Monoclinic Li2RaGeTeSe3 from first principles

This crystal was modelled from Li2RaGeSe4 (I-42m; itself a constructed crystal) by replacing 25% of the Se by Te in an ordered pattern.

Structure relaxed by HSE06 in the program VASP. Relaxed separately: r2SCAN (VASP) and the machine-learned potential PET-MAD-S 1.6.

Computing times, on virtual CPUs of a shared Intel Xeon server
Method | k-points | One run
HSE06 (VASP) | 3×3×3 | 6.9 min on 6 CPUs
r2SCAN (VASP) | 5×5×5 | 4.6 min on 2 CPUs
MS0 (VASP) | 5×5×5 | 7.5 min on 1 CPU
PBE0-1/3 (VASP) | 3×3×3 | 3.8 min on 8 CPUs
PET-MAD-S 1.6 | n/a | 1 s on 1 CPU
One run is the wall time to compute the 8-atom cell from scratch, at fixed geometry with those k-points, plus any analysis of its bands, orbitals and charges, which differs between methods. Semilocal runs correct the energies, forces and stresses of HSE06 (VASP) for a coarse k-mesh, and a single run's time leaves them out.

Spin-orbit coupling is left out of the properties listed below, though the crystal holds Ra and Te. The HSE06 k-mesh is coarse, which can put its gap about 0.05 eV off.

Property | HSE06 | r2SCAN | PET-MAD-S 1.6
Band gap (eV) | 2.00 | 1.47 | n/a
Formation energy (eV/atom) | −1.189 | −1.232 | −1.181
Volume per atom (Å³) | 28.36 | 28.51 | 28.97
Bulk modulus (GPa) | n/a | n/a | 29
Harmonic-mean electron mass (m_e) | n/a | 0.408 | n/a
Harmonic-mean hole mass (m_e) | n/a | 0.79 | n/a

In HSE06 the gap is direct. PBE0-1/3 typically makes a semiconductor's gap 1.1 eV too wide. The hybrid PBE0-1/3 in the program VASP disagrees on the band gap, giving 3.25 eV. PBEsol in the program VASP disagrees on the band gap, giving 0.93 eV.

At 0 K, PET-MAD-S 1.6 finds no imaginary vibration in a supercell of 64 atoms. Its HSE06 energy of mixing from Li2RaGeSe4 and Li2RaGeTe4 in the I-42m structure is +10 meV/atom.

The crystal is monoclinic (Cm). Its primitive cell in extended XYZ format, in Å:
8
Lattice="-3.5537 3.4927 4.4123 3.4927 -3.5537 4.4123 3.6801 3.6801 -4.464" pbc="T T T"
Li -0.023 3.682 2.069
Li 3.682 -0.023 2.069
Ge 3.576 3.576 0.024
Te 1.403 1.403 3.056
Se 4.96 2.252 1.402
Se 2.259 2.259 -1.433
Se 2.252 4.96 1.402
Ra 0.08 0.08 -0.022